Relaxed surfaces of HfZr2C2 (C2/m)

Miller indices refer to the conventional cell with roughly a = 5.7 Å, b = 9.9 Å, c = 5.7 Å, beta = 109.5°. A slab's termination, or an adsorbate's site, needn't be the most stable one. Unless it was free, the lattice is the bulk crystal's, which may come from another functional.

A (131) slab (20 C, 10 Hf and 20 Zr atoms), relaxed in r2SCAN:
50
Lattice="7.4248 0 0 2.9262 8.8625 0 0 0 24.5595" pbc="T T F"
C 6.988 2.594 7.547
Zr 6.324 0.482 7.584
C 4.122 1.112 7.567
C 5.537 5.501 7.606
C 4.063 8.484 7.627
Zr 1.849 1.769 7.704
Hf 4.871 3.245 7.684
Zr 7.623 4.736 7.673
Zr 3.439 6.315 7.687
Hf 6.227 7.81 7.72
C 1.856 1.838 9.93
C 7.768 4.784 9.927
Zr 5.547 5.606 9.911
C 3.311 6.279 9.907
C 6.263 7.768 9.925
Hf 4.097 8.443 9.912
Zr 3.994 1.07 9.952
Zr 7.128 2.595 9.975
Hf 2.513 4.11 9.969
Zr 8.481 6.952 9.988
Zr 1.859 1.917 12.199
Hf 7.814 4.747 12.194
C 4.099 1.103 12.307
C 7.042 2.586 12.28
C 2.56 4.068 12.252
Zr 3.202 6.247 12.254
C 8.505 7.017 12.28
Zr 6.383 7.787 12.305
Hf 6.269 0.424 12.365
Zr 4.8 3.254 12.36
C 6.315 0.387 14.633
Hf 4.145 1.061 14.591
Zr 6.955 2.576 14.585
C 4.803 3.334 14.63
Zr 2.665 4.101 14.608
Hf 5.488 5.591 14.647
C 3.321 6.266 14.635
Zr 8.528 7.081 14.572
Zr 4.038 8.428 14.649
C 6.274 7.754 14.653
Hf 3.358 6.224 16.839
Zr 6.461 0.435 16.887
Hf 1.788 1.926 16.876
Zr 4.809 3.402 16.856
C 5.522 5.55 16.932
Zr 6.146 7.719 16.872
C 7.095 2.578 17.012
C 2.537 4.059 16.993
Zr 7.759 4.689 16.976
C 4.047 8.533 16.954

A (10-1) slab (20 C, 10 Hf and 20 Zr atoms), relaxed in r2SCAN:
50
Lattice="6.6454 0 0 0 9.9735 0 0 0 24.4624" pbc="T T F"
C 3.308 1.613 7.572
Zr 1.754 3.412 7.588
C 0.073 4.987 7.564
C 3.338 4.987 7.559
Zr 1.754 6.561 7.588
C 3.308 8.361 7.572
Hf 1.755 0 7.719
Hf 4.844 0 7.657
Zr 4.953 3.384 7.676
Zr 4.953 6.59 7.676
C 1.668 0 9.899
C 4.972 0 9.892
Zr 3.367 1.615 9.885
C 4.997 3.356 9.888
Hf 6.576 4.987 9.872
C 4.997 6.618 9.888
Zr 3.367 8.359 9.885
Zr 6.589 1.596 9.95
Hf 3.42 4.987 9.959
Zr 6.589 8.378 9.95
Hf 1.573 0 12.198
C 0.005 1.638 12.231
Zr 5.041 3.386 12.158
C 0.005 4.987 12.231
C 3.328 4.987 12.231
Zr 5.041 6.588 12.158
C 0.005 8.336 12.231
Hf 5.082 0 12.264
Zr 1.614 3.386 12.305
Zr 1.614 6.588 12.305
Zr 0.067 1.596 14.512
Hf 3.236 4.987 14.504
Zr 0.067 8.378 14.512
C 1.684 0 14.571
C 4.987 0 14.563
Zr 3.289 1.615 14.578
C 1.659 3.356 14.575
Hf 0.079 4.987 14.59
C 1.659 6.618 14.575
Zr 3.289 8.359 14.578
Hf 4.901 0 16.744
Hf 1.812 0 16.806
Zr 1.702 3.384 16.786
Zr 1.702 6.59 16.786
C 3.347 1.613 16.89
Zr 4.901 3.412 16.875
C 3.317 4.987 16.904
C 6.582 4.987 16.899
Zr 4.901 6.561 16.875
C 3.347 8.361 16.89

A (010) slab (12 C, 6 Hf and 12 Zr atoms), relaxed in r2SCAN:
30
Lattice="5.7315 0 0 -1.8732 5.4106 0 0 0 28.2441" pbc="T T F"
Zr 0.849 1.445 7.608
C -0.937 2.705 7.639
Zr 3.009 3.966 7.608
C 0 0 9.051
C 1.929 2.705 9.073
Hf 3.888 1.399 9.167
Hf -0.03 4.012 9.167
Zr 0.942 1.426 10.743
Zr 2.916 3.985 10.743
C -0.937 2.705 10.79
Zr 3.807 1.43 12.519
C 1.929 2.705 12.496
Zr 0.052 3.98 12.519
C 2.866 0 14.122
Hf 1.05 1.402 14.122
C -0.937 2.705 14.122
Hf 2.808 4.009 14.122
Zr 3.807 1.43 15.725
C 1.929 2.705 15.748
Zr 0.052 3.98 15.725
Zr 0.942 1.426 17.501
C -0.937 2.705 17.454
Zr 2.916 3.985 17.501
Hf 3.888 1.399 19.077
Hf -0.03 4.012 19.077
C 0 0 19.193
C 1.929 2.705 19.172
Zr 0.849 1.445 20.636
C -0.937 2.705 20.605
Zr 3.009 3.966 20.636

A (001) slab (12 C, 6 Hf and 12 Zr atoms), relaxed in r2SCAN with the first 10 atoms held:
30
Lattice="5.7315 0 0 -2.8658 4.9867 0 0 0 29.8336" pbc="T T F"
Hf 1.046 0 12.911
Zr 3.806 1.598 12.942
Zr 0.94 3.388 12.942
C 4.795 0 14.218
C 1.929 1.635 14.218
C -0.937 3.351 14.218
Hf 2.812 0 15.525
Zr 0.052 1.598 15.493
Zr 2.918 3.388 15.493
C 0.993 0 16.923
Hf 2.824 0 7.568
Zr -0.029 1.668 7.582
Zr 2.836 3.319 7.582
C 0.92 0 8.786
C 3.787 1.639 8.783
C 0.921 3.348 8.783
Hf 4.672 0 10.093
Zr 1.905 1.601 10.107
Zr -0.961 3.386 10.107
C 2.867 0 11.527
Hf 4.884 0 18.265
Zr 1.914 1.598 18.357
Zr -0.952 3.388 18.357
C 2.93 0 19.612
C 0.018 1.613 19.605
C 2.883 3.374 19.605
Hf 0.893 0 20.917
Zr 3.899 1.585 20.93
Zr 1.034 3.402 20.93
C 4.831 0 22.024

A (001) slab (24 C, 12 Hf and 24 Zr atoms), relaxed in r2SCAN:
60
Lattice="5.7515 0 0 -0.04 9.9388 0 0 0 31.2317" pbc="T T F"
C 4.268 7.456 7.816
Zr 5.183 5.851 8.903
Zr 2.428 7.432 8.899
Hf 5.173 9.014 8.917
Zr 2.377 0.836 8.963
Zr 5.303 2.47 8.961
Hf 2.364 4.081 8.952
C 0.485 0.835 10.202
C 3.322 2.475 10.192
C 0.496 4.079 10.192
C 3.311 5.767 10.187
C 0.388 7.442 10.224
C 3.313 9.091 10.21
Zr 4.344 0.759 11.488
Hf 1.469 2.524 11.516
Zr 4.232 4.126 11.492
Zr 1.44 5.72 11.484
Hf 4.291 7.496 11.544
Zr 1.309 9.094 11.483
C 2.362 4.113 12.914
C 5.216 9.071 12.911
Hf 0.413 0.716 14.311
Zr 3.279 2.497 14.339
Zr 0.509 4.092 14.337
Hf 3.265 5.686 14.306
Zr 0.383 7.468 14.341
Zr 3.362 9.059 14.342
C 4.307 0.766 15.614
C 1.4 2.436 15.616
C 4.244 4.107 15.618
C 1.409 5.736 15.619
C 4.256 7.406 15.616
C 1.351 9.075 15.613
Zr 2.291 0.78 16.895
Zr 5.272 2.375 16.892
Hf 2.387 4.156 16.921
Zr 5.15 5.752 16.89
Zr 2.377 7.343 16.89
Hf 5.247 9.125 16.926
C 0.438 0.76 18.318
C 3.296 5.74 18.321
Zr 4.319 0.747 19.739
Hf 1.331 2.348 19.716
Zr 4.207 4.114 19.744
Zr 1.451 5.717 19.749
Hf 4.221 7.315 19.688
Zr 1.32 9.091 19.747
C 2.304 0.794 21.04
C 5.23 2.398 21.04
C 2.315 4.037 21.029
C 5.199 5.721 21.021
C 2.372 7.369 21.008
C 5.2 9.045 21.045
Hf 0.436 0.792 22.28
Zr 3.249 2.403 22.271
Zr 0.423 4.036 22.269
Hf 3.338 5.797 22.315
Zr 0.332 7.379 22.333
Zr 3.329 8.96 22.329
C 4.244 7.356 23.415

A (110) slab (12 C, 6 Hf and 12 Zr atoms), relaxed in r2SCAN with the first 12 atoms held:
30
Lattice="5.7257 0 0 0.9376 5.6746 0 0 0 28.8534" pbc="T T F"
Zr 1.043 5.14 11.834
C 1.925 3.09 12.26
Zr 2.807 1.04 12.685
Hf 5.767 2.4 13.531
C 0.988 0.36 13.859
Zr 2.807 3.849 14.21
C 3.851 1.798 14.639
Zr 5.832 5.42 15.068
C 0.988 3.235 15.42
Hf 1.934 1.195 15.748
Zr 4.894 2.555 16.594
C 5.776 0.505 17.019
C 3.778 5.403 7.7
Zr 4.625 3.577 8.014
Hf 1.981 4.976 8.81
C 2.908 2.983 9.194
Zr 3.711 0.741 9.369
C 5.725 4.344 9.792
Zr 1.066 2.326 10.311
C 1.936 0.144 10.651
Hf 3.826 3.781 11.062
Zr 1.871 4.135 17.442
Hf 4.808 5.46 18.236
C 5.775 3.431 18.627
Zr 0.905 1.255 18.974
C 2.886 4.889 19.466
Zr 3.945 2.807 19.792
C 4.792 0.609 20.155
Hf 0.971 4.272 20.429
Zr 3.03 0.008 21.192

A (041) slab (40 C, 20 Hf and 40 Zr atoms), relaxed in r2SCAN:
100
Lattice="5.7315 0 0 -1.7613 23.8298 0 0 0 26.3224" pbc="T T F"
C -1.146 21.398 7.689
Zr 3.682 1.92 7.891
Zr 2.818 13.779 7.905
Hf 2.899 22.561 8.098
Hf 3.796 10.69 8.287
C 1.923 3.03 8.443
C 1.071 14.908 8.447
Zr 3.872 19.634 8.442
Zr 4.816 7.759 8.557
C 2.891 0.088 8.656
C 2.034 11.92 8.664
Zr 0.17 4.272 8.929
C 2.925 8.814 8.929
Zr -0.706 16.127 8.918
C 2.058 20.757 8.987
Hf 1.024 1.244 9.313
Hf 0.161 13.12 9.33
Zr 0.141 21.894 9.32
Zr 1.095 9.995 9.512
C 4.777 2.491 9.738
C 3.908 14.375 9.752
Zr 1.985 6.938 10.009
Zr 1.086 18.847 9.99
Hf 2.838 3.608 10.382
Hf 1.971 15.513 10.367
C 0.084 8.1 10.5
C -0.812 20.01 10.453
Zr 3.804 0.612 10.753
C 1.011 4.904 10.83
Zr 2.933 12.517 10.798
C 0.127 16.811 10.806
Zr 3.925 9.264 11.137
Zr 3.034 21.168 11.124
C 1.913 1.757 11.303
C 1.042 13.674 11.329
Hf 4.922 6.23 11.416
Hf 4.034 18.124 11.397
Zr 0.04 2.942 11.804
Zr -0.829 14.85 11.809
C 2.918 7.389 11.997
C 2.024 19.305 11.958
Zr -0.823 23.714 12.345
Zr 0.064 11.798 12.369
Hf 0.944 8.568 12.545
Hf 0.056 20.487 12.505
C 4.789 1.061 12.852
Zr 1.945 5.555 12.901
C 3.913 12.971 12.885
Zr 1.057 17.464 12.879
C 3.971 21.742 13.138
C 4.85 9.828 13.185
Zr 2.906 2.186 13.421
Zr 2.032 14.107 13.443
C -0.823 18.6 13.438
C 0.062 6.679 13.471
Hf 3.033 11.084 13.817
Hf 2.145 23.002 13.777
Zr 3.913 7.857 13.978
Zr 3.025 19.772 13.954
C 1.933 0.351 14.325
C 1.066 12.265 14.365
Zr 4.811 4.799 14.518
Zr 3.919 16.721 14.513
Hf -0.071 1.511 14.906
Hf -0.945 13.447 14.925
C 2.938 5.984 15.02
C 2.047 17.897 14.994
Zr 0.056 10.403 15.199
Zr -0.835 22.307 15.185
C 3.84 2.836 15.492
C 2.962 14.759 15.517
Zr 0.157 19.054 15.525
Zr 1.047 7.128 15.57
C 3.006 23.47 15.822
Hf 2.013 4.133 15.94
C 3.901 11.561 15.869
Hf 1.119 16.058 15.955
Zr 2.866 0.802 16.314
Zr 2.004 12.724 16.332
C 0.074 5.25 16.584
C -0.819 17.196 16.571
Zr 1.994 21.576 16.81
Hf 3.827 6.497 17.01
Zr 2.949 9.676 17.003
Hf 2.928 18.45 16.992
C 1.031 10.814 17.336
Zr 4.681 3.469 17.394
Zr 3.796 15.443 17.405
C 0.164 22.756 17.394
C 1.96 7.653 17.666
C 1.056 19.65 17.658
Zr -1.726 23.812 17.766
C 2.928 4.711 17.88
Zr -0.783 11.936 17.88
C 2.018 16.663 17.876
Hf -0.706 20.88 18.035
Hf 0.191 9.01 18.225
Zr 1.169 5.821 18.431
Zr 0.271 17.791 18.417
C 4.235 10.172 18.633

A (15-1) slab (24 C, 12 Hf and 24 Zr atoms), relaxed in r2SCAN with the first 27 atoms held:
60
Lattice="6.6454 0 0 -1.6739 12.6874 0 0 0 28.0359" pbc="T T F"
Hf 1.572 4.328 11.68
Hf 5.064 4.254 11.711
C 1.649 12.045 12.026
Zr 3.364 7.124 12.223
Zr -0.056 7.005 12.274
C 1.659 2.145 12.613
C 4.982 2.145 12.613
Zr 4.925 9.854 13.002
Zr 1.7 9.973 12.952
C -0.005 4.934 13.199
Hf 4.899 0.037 13.514
Hf 0.072 12.65 13.546
C 4.976 7.754 13.86
Zr 3.272 2.714 14.108
Zr 0.046 2.833 14.057
C -0.01 10.542 14.447
C 3.313 10.542 14.447
Zr 1.608 5.563 14.837
Zr 5.027 5.682 14.786
C 3.323 0.643 15.033
Hf -0.092 8.433 15.348
Hf 3.4 8.359 15.38
C 1.659 3.463 15.694
Zr 4.925 11.111 15.942
Zr 1.7 11.23 15.891
C -0.005 6.251 16.281
C 3.318 6.251 16.281
Zr 3.4 9.979 7.722
C 3.354 7.983 8.507
C 1.875 10.666 9.001
C 4.906 10.613 9.057
Zr 3.327 5.935 9.334
Zr -0.016 5.691 9.416
Hf 1.745 8.575 9.933
Hf 4.93 8.589 9.947
Zr 0.102 11.358 10.056
C -0.004 3.718 10.291
Zr 3.321 11.305 10.514
C 1.666 6.404 10.694
C 4.967 6.385 10.724
Zr 0.028 1.656 11.115
Zr 3.297 1.481 11.214
C 3.325 9.227 11.403
Zr 4.956 1.286 16.589
Zr 1.716 1.373 16.604
C 4.972 9.005 16.887
Hf 0.089 4.082 17.146
Hf 3.249 4.101 17.122
C 3.315 11.794 17.617
Zr 4.949 6.882 17.659
Zr 1.71 6.737 17.755
C 0.013 2.013 18.139
C 3.346 2.014 18.135
Zr 3.47 9.674 18.258
C 1.672 4.693 18.574
Hf 1.783 12.656 19.006
Hf 4.898 12.669 18.964
Zr 1.685 2.728 19.45
Zr 5.007 2.609 19.463
C 5.018 0.65 20.231

A (31-2) slab (24 C, 12 Hf and 24 Zr atoms), relaxed in r2SCAN with the first 23 atoms held:
60
Lattice="7.4248 0 0 2.2399 11.7734 0 0 0 25.3186" pbc="T T F"
Zr 7.807 10.799 10.742
Hf 7.857 5.968 11.038
C 7.829 3.698 11.13
Zr 0.289 1.325 11.309
C 2.623 10.761 11.42
Zr 2.717 8.424 11.53
C 2.601 6.051 11.71
Hf 2.574 3.781 11.801
Zr 4.864 10.724 12.097
C 4.852 8.462 12.304
Zr 4.841 6.2 12.511
Hf 4.891 1.369 12.807
C 7.103 10.873 12.899
Zr 6.988 8.499 13.078
C 7.082 6.162 13.189
Zr 7.176 3.825 13.299
C 7.06 1.452 13.479
Hf 9.272 10.955 13.57
Zr 1.898 6.125 13.866
C 1.886 3.863 14.073
Zr 1.874 1.601 14.28
Hf 4.165 8.543 14.576
C 4.137 6.273 14.668
Hf 4.246 3.308 7.592
C 4.337 1.129 7.699
Zr 6.404 10.537 7.864
Zr 6.446 5.939 8.032
C 6.537 8.245 8.023
C 6.297 3.494 8.182
Hf 6.308 1.237 8.461
Zr 8.609 8.134 8.618
C 8.5 5.9 8.763
Zr 1.042 3.645 9.001
C 3.302 8.333 9.362
Hf 3.315 10.552 9.363
C 3.341 3.562 9.537
Zr 3.243 5.929 9.521
Zr 3.426 1.236 9.743
C 5.513 10.647 9.831
Hf 5.464 8.369 9.959
Zr 5.569 3.581 10.399
C 5.562 1.298 10.561
Zr 4.044 3.899 14.797
C 4.126 1.554 15.005
Zr 6.497 10.992 15.109
Hf 6.302 6.356 15.382
C 6.348 8.618 15.363
Zr 6.407 1.537 15.664
Zr 8.659 8.833 15.926
C 8.657 11.045 15.855
Hf 1.258 3.903 16.254
C 1.246 1.683 16.461
Zr 3.325 11.087 16.52
Zr 3.342 6.4 16.717
C 3.38 8.776 16.746
Hf 3.355 1.773 17.013
C 3.343 4.025 17.053
Zr 5.439 8.638 17.386
C 5.357 6.44 17.537
Zr 5.407 4.352 17.719

A (110) slab (24 C, 12 Hf and 24 Zr atoms), relaxed in r2SCAN:
60
Lattice="7.4248 0 0 -0.04 8.752 0 0 0 29.2787" pbc="T T F"
C 1.62 2.37 7.701
Zr 7.102 2.905 8.019
Zr 3.396 7.23 8.095
Hf 2.489 4.019 8.788
Hf 6.218 8.402 8.866
C 4.118 0.186 9.155
C 0.328 4.629 9.164
Zr 1.861 1.043 9.357
Zr 5.552 5.376 9.517
C 7.005 1.527 9.787
C 3.283 5.941 9.823
Zr 4.771 2.041 10.302
Zr 1.054 6.429 10.303
C 2.548 2.797 10.64
C 6.264 7.175 10.666
Hf 0.375 3.381 11.051
Hf 4.092 7.744 11.065
Zr 6.949 0.262 11.847
Zr 3.209 4.636 11.826
C 4.808 0.919 12.253
C 1.072 5.271 12.263
Zr 2.666 1.559 12.684
Zr 6.364 5.947 12.696
Hf 5.491 2.792 13.525
Hf 1.766 7.167 13.531
C 3.329 3.387 13.857
C 7.027 7.765 13.868
Zr 1.096 4.125 14.211
Zr 4.787 8.504 14.215
C 2.583 0.274 14.639
C 6.275 4.65 14.639
Zr 0.339 0.796 15.064
Zr 4.03 5.175 15.068
C 5.524 1.535 15.411
C 1.797 5.913 15.422
Hf 3.36 2.133 15.748
Hf 7.06 6.508 15.754
Zr 6.187 3.353 16.582
Zr 2.46 7.741 16.594
C 4.055 4.029 17.015
C 0.318 8.381 17.026
Zr 5.641 0.286 17.432
Zr 1.917 4.664 17.453
Hf 1.034 1.556 18.214
Hf 4.751 5.919 18.228
C 6.287 2.125 18.612
C 2.578 6.502 18.638
Zr 4.073 2.871 18.976
Zr 0.355 7.259 18.976
C 1.843 3.359 19.456
C 5.546 7.773 19.492
Zr 6.999 3.924 19.761
Zr 3.265 8.256 19.921
C 1.048 0.362 20.124
C 4.798 4.671 20.115
Hf 6.332 0.898 20.413
Hf 2.638 5.281 20.491
Zr 1.73 2.07 21.184
Zr 5.449 6.395 21.26
C 3.506 6.93 21.578

A (041) slab (20 C, 10 Hf and 20 Zr atoms), relaxed in r2SCAN with the first 18 atoms held:
50
Lattice="5.7315 0 0 -0.8807 11.9149 0 0 0 26.0435" pbc="T T F"
Zr 3.911 9.198 11.111
C 1.929 1.773 11.25
Hf 4.905 6.184 11.482
Zr 0.052 2.947 11.75
C 2.922 7.371 12.029
Zr 0.059 11.795 12.308
Hf 0.939 8.558 12.576
C 4.795 1.054 12.808
Zr 1.933 5.543 12.947
C 4.851 9.828 13.161
Zr 2.918 2.197 13.376
C 0.056 6.686 13.514
Hf 3.032 11.098 13.746
Zr 3.911 7.86 14.014
C 1.929 0.37 14.293
Zr 4.798 4.794 14.572
Hf -0.054 1.557 14.841
C 2.922 5.968 15.073
C -0.258 9.442 7.714
Zr 3.694 1.897 7.855
Hf 3.785 10.606 8.103
C 1.938 3.016 8.409
Zr 4.761 7.678 8.473
C 2.9 0.063 8.629
Zr 0.182 4.254 8.909
C 2.941 8.807 9.007
Hf 1.04 1.232 9.278
Zr 1.028 9.954 9.338
C 4.789 2.476 9.696
Zr 1.958 6.913 10.045
Hf 2.856 3.621 10.337
C 0.068 8.067 10.499
Zr 3.812 0.607 10.719
C 1.011 4.901 10.831
Zr 0.055 10.418 15.176
C 3.84 2.842 15.493
Zr 1.032 7.129 15.588
C 3.899 11.581 15.795
Hf 1.998 4.134 15.991
Zr 2.883 0.817 16.282
C 0.059 5.253 16.628
Zr 2.876 9.669 16.814
Hf 3.811 6.516 17.057
Zr 4.664 3.476 17.424
C 1.046 10.858 17.376
Zr 0.041 0.012 17.739
C 1.942 7.741 17.709
C 2.897 4.717 17.92
Hf 0.175 8.978 18.033
Zr 1.154 5.866 18.463

A (11-1) slab (12 C, 6 Hf and 12 Zr atoms), relaxed in r2SCAN with the first 10 atoms held:
30
Lattice="5.7515 0 0 1.9224 6.3612 0 0 0 26.9958" pbc="T T F"
C 2.439 0.996 11.727
Hf 5.34 5.414 12.383
Hf 4.297 2.082 12.456
C 5.275 0.139 13.113
Zr 1.536 1.215 13.797
Zr 2.473 4.505 13.914
C 3.39 2.441 14.533
C 4.352 5.622 14.533
Zr 4.308 0.378 15.152
Zr 5.245 3.667 15.269
C 5.542 3.542 7.722
Hf 0.542 1.713 8.293
Hf 1.422 4.647 8.339
C 2.314 2.751 8.987
Zr 4.378 3.826 9.48
Zr 3.368 0.772 9.698
C 5.267 1.885 10.292
C 6.236 5.045 10.289
Zr 1.4 3 11.021
Zr 2.337 6.284 11.041
C 1.492 4.742 15.952
Hf 2.497 2.789 16.599
Hf 3.368 5.832 16.645
C 4.348 3.883 17.365
Zr 6.386 4.966 18.037
Zr 5.423 1.885 18.098
C 1.53 2.991 18.763
C 2.52 6.204 18.764
Zr 2.324 1.027 19.329
Zr 3.362 4.179 19.305

A (11-4) slab (32 C, 16 Hf and 32 Zr atoms), relaxed in r2SCAN with the first 38 atoms held:
80
Lattice="5.7515 0 0 -1.0133 19.0384 0 0 0 28.7461" pbc="T T F"
C 3.35 7.127 11.737
Zr 4.392 1.939 11.784
C 4.262 15.865 11.968
Hf -0.452 10.777 12.113
Zr 1.412 0.411 12.236
C 1.416 14.264 12.443
Zr 2.433 9.079 12.65
Hf 3.284 17.752 12.773
C 4.322 12.663 12.917
C 0.495 2.363 13.149
Zr 5.205 7.551 13.102
Zr 0.523 16.212 13.196
C 1.406 11.101 13.381
Hf 2.444 6.012 13.526
Zr 3.294 14.685 13.649
C 4.312 9.5 13.855
Zr 5.329 4.314 14.062
Hf 0.428 12.987 14.185
C 1.466 7.899 14.33
Zr 2.349 2.787 14.514
Zr 3.419 11.448 14.608
C 2.377 16.637 14.561
C 4.302 6.336 14.793
Hf 5.34 1.248 14.938
Zr 0.439 9.921 15.061
C 1.456 4.735 15.267
Zr 1.46 18.588 15.474
Hf 3.323 8.223 15.597
C 4.362 3.134 15.742
Zr 4.231 17.061 15.927
Zr 0.563 6.683 16.02
C -0.479 11.872 15.974
C 1.446 1.572 16.205
Hf 1.471 15.522 16.35
Zr 3.334 5.156 16.473
C 3.338 19.009 16.68
Zr 4.355 13.823 16.886
Hf 0.468 3.458 17.009
C 1.428 2.631 7.793
Zr 0.614 4.362 8.485
Zr 3.272 2.862 8.926
C 3.309 16.757 9.191
Hf 0.548 1.369 9.301
C 2.406 4.822 9.701
Zr 2.409 18.605 9.798
C 5.326 3.22 10.094
Zr -0.6 17.077 10.236
Zr 1.628 6.738 10.522
C 2.376 1.645 10.563
C 0.443 11.968 10.604
Hf 2.418 15.562 10.69
Zr 4.254 5.182 10.92
C 4.267 19.015 11.027
Zr -0.464 13.812 11.203
Hf 1.39 3.532 11.444
C 1.454 17.436 11.503
Zr 2.285 12.298 11.654
C 0.49 17.417 17.178
Zr 1.383 12.306 17.322
Zr 3.379 1.93 17.392
C 2.415 7.087 17.41
C 3.328 15.852 17.648
Hf 4.357 10.777 17.778
Zr 0.507 0.323 17.857
C 0.483 14.264 18.123
Zr 1.506 9.121 18.202
Hf 2.392 17.775 18.341
C 3.388 12.665 18.601
Zr 4.268 7.491 18.81
Zr -0.482 16.192 18.802
C 0.472 11.091 19.038
Hf 1.514 6.063 19.124
Zr 2.393 14.599 19.276
C 3.388 9.485 19.526
Hf -0.463 13.019 19.759
C 0.55 7.953 19.901
Zr 2.405 11.417 20.231
C 3.11 6.561 20.357
Zr -0.42 9.849 20.632
Hf 2.315 8.284 21.088

A (26-1) slab (32 C, 16 Hf and 32 Zr atoms), relaxed in r2SCAN with the first 33 atoms held:
80
Lattice="9.9388 0 0 1.7171 10.8669 0 0 0 27.84" pbc="T T F"
C 5.827 8.218 11.749
C 2.527 8.216 11.772
C 9.167 8.214 11.795
Hf 0.905 1.44 12.093
Zr 4.094 1.472 12.094
Zr 7.471 1.462 12.205
C 0.859 5.433 12.488
Zr 4.185 9.405 12.772
Zr 7.562 9.395 12.882
Hf 10.751 9.427 12.883
C 5.829 2.649 13.227
C 2.489 2.653 13.181
C 9.129 2.651 13.204
Hf 9.224 6.742 13.525
Zr 2.474 6.774 13.526
Zr 5.851 6.763 13.636
C 9.177 10.735 13.92
Zr 0.847 3.84 14.204
Zr 4.224 3.83 14.314
Hf 7.413 3.861 14.315
C 7.508 7.952 14.636
C 10.808 7.955 14.613
C 4.209 7.95 14.659
Hf 5.886 1.177 14.957
Zr 9.075 1.208 14.958
Zr 2.513 1.198 15.068
C 5.84 5.17 15.352
Zr 9.166 9.142 15.635
Zr 2.604 9.131 15.745
Hf 5.793 9.163 15.746
C 7.47 2.389 16.045
C 0.871 2.385 16.091
C 4.171 2.387 16.068
C 5.781 3.464 7.748
Zr 5.752 7.394 8.057
Zr 4.205 4.446 8.689
Hf 7.309 4.509 8.7
C 7.506 0.484 8.771
C 7.304 8.399 8.995
C 4.273 8.496 9.06
Hf 5.911 1.823 9.165
Zr 9.091 1.688 9.326
Zr 2.463 1.652 9.423
C 5.766 5.74 9.586
Zr 9.039 9.544 9.752
Zr 2.649 9.662 9.989
Hf 5.827 9.691 10.102
C 4.11 2.936 10.304
C 7.474 3.021 10.269
C 0.905 2.889 10.362
Hf 4.218 7.02 10.74
Zr 7.428 7.02 10.719
Zr 10.821 6.966 10.824
C 2.46 0.121 11.027
Zr 5.774 4.116 11.402
Zr 9.204 4.077 11.437
Hf 2.441 4.107 11.458
Hf 4.266 6.512 16.407
Zr 7.453 6.521 16.391
Zr 10.849 6.48 16.429
C 4.234 10.481 16.806
Zr 5.825 3.635 17.017
Hf 2.459 3.583 17.131
Zr 9.198 3.587 17.114
C 5.85 7.749 17.508
C 2.575 7.67 17.551
C 9.176 7.68 17.55
Hf 0.851 0.895 17.73
Zr 4.02 0.941 17.883
Zr 7.593 1.013 17.938
C 0.896 4.864 18.292
Zr 4.238 8.973 18.437
Zr 7.483 8.876 18.457
Hf 10.818 8.792 18.561
C 2.37 2.095 18.804
C 9.219 2.13 18.815
Hf 9.293 6.173 19.115
Zr 2.445 6.168 19.172
Zr 0.853 3.169 19.778
C 10.817 7.28 20.052

A (150) slab (24 C, 12 Hf and 24 Zr atoms), relaxed in r2SCAN with the first 25 atoms held:
60
Lattice="5.7257 0 0 -1.0379 14.4293 0 0 0 27.862" pbc="T T F"
C 3.8 1.976 11.678
Hf 0.896 6.44 11.776
Zr 1.981 0.716 12.181
C 4.738 5.082 12.276
Zr 1.769 9.448 12.372
Hf 2.854 3.725 12.776
C -0.05 8.189 12.875
Zr 2.707 12.608 13.115
C 0.938 2.541 13.212
Zr 3.856 6.903 13.309
C 0.887 11.323 13.549
Hf 4.747 1.357 13.648
C 2.863 0 14.148
Zr 4.794 10.063 14.053
Zr -0.106 4.366 14.243
Hf -0.059 13.072 14.648
C 3.8 3.106 14.747
Zr 0.832 7.526 14.987
C 3.75 11.888 15.084
Zr 1.981 1.821 15.181
C 4.738 6.241 15.421
Hf 1.834 10.704 15.52
Zr 2.919 4.981 15.924
C -0.05 9.347 16.02
Zr 2.707 13.713 16.115
Zr 3.422 13.466 7.65
C 1.723 12.259 8.073
Zr -0.037 11.028 8.475
C 3.672 0.722 8.661
Hf 0.834 13.935 9.221
Zr 1.731 8.294 9.444
C 4.624 12.725 9.38
Zr 2.968 2.496 9.669
C -0.035 7.107 9.917
Hf 2.718 11.486 9.926
Zr 3.95 5.827 10.334
C 0.867 10.135 10.324
Zr 4.674 0.064 10.581
Hf 4.731 8.829 10.902
C 1.796 13.239 11.058
C 2.805 7.574 11.22
Zr -0.041 3.219 11.312
Zr -0.033 11.949 11.469
Hf 3.8 7.994 16.481
C 0.835 12.453 16.613
Zr 4.728 2.481 16.765
Zr 4.737 11.25 16.978
C 1.892 6.836 17.055
C 2.906 1.119 17.323
Hf -0.024 5.601 17.366
Zr 0.004 14.347 17.657
Zr 0.799 8.562 17.913
C 3.859 4.29 17.956
C 4.752 7.345 18.363
Hf 2.042 2.844 18.472
C 0.026 1.724 18.746
Zr 2.994 6.109 18.837
Hf 4.021 0.554 19.134
Zr 4.854 3.413 19.786
C 3.229 2.192 20.138

A (13-1) slab (16 C, 8 Hf and 16 Zr atoms), relaxed in r2SCAN with the first 20 atoms held:
40
Lattice="6.6454 0 0 1.6538 8.5945 0 0 0 27.0729" pbc="T T F"
C 6.64 4.75 11.45
C 1.659 1.9 11.472
C 4.982 1.9 11.472
C 4.976 7.646 11.494
Zr 6.691 2.88 12.736
Hf 4.899 0.033 12.802
Zr 3.272 2.775 12.811
Zr 5.027 5.819 12.84
Hf 3.4 8.562 12.849
Zr 1.608 5.714 12.915
C 3.323 0.949 14.158
C 1.659 3.845 14.202
C 3.318 6.694 14.18
C 6.64 6.694 14.18
Zr 5.027 7.674 15.444
Zr 1.71 2.019 15.548
Hf 3.236 4.827 15.51
Zr 1.608 7.569 15.519
Zr 4.936 1.913 15.623
Hf 6.727 4.761 15.557
Zr 6.721 4.736 7.707
C 5.193 5.667 8.825
C 6.678 2.977 8.908
C 1.583 5.632 8.883
Zr 3.421 6.572 9.686
Zr 6.672 1.119 10.119
Hf 5.071 3.821 10.181
Hf 1.608 3.857 10.186
Zr 6.643 6.615 10.16
Zr 3.295 0.933 10.254
C 6.655 2.897 16.907
C 3.344 2.965 16.945
C 1.661 5.727 16.891
C 6.626 8.59 16.998
Hf 6.579 1.083 18.146
Zr 1.641 3.84 18.112
Zr 6.836 6.684 18.118
Hf 3.446 1.111 18.208
Zr 5.061 3.788 18.19
C 5.034 1.969 19.262
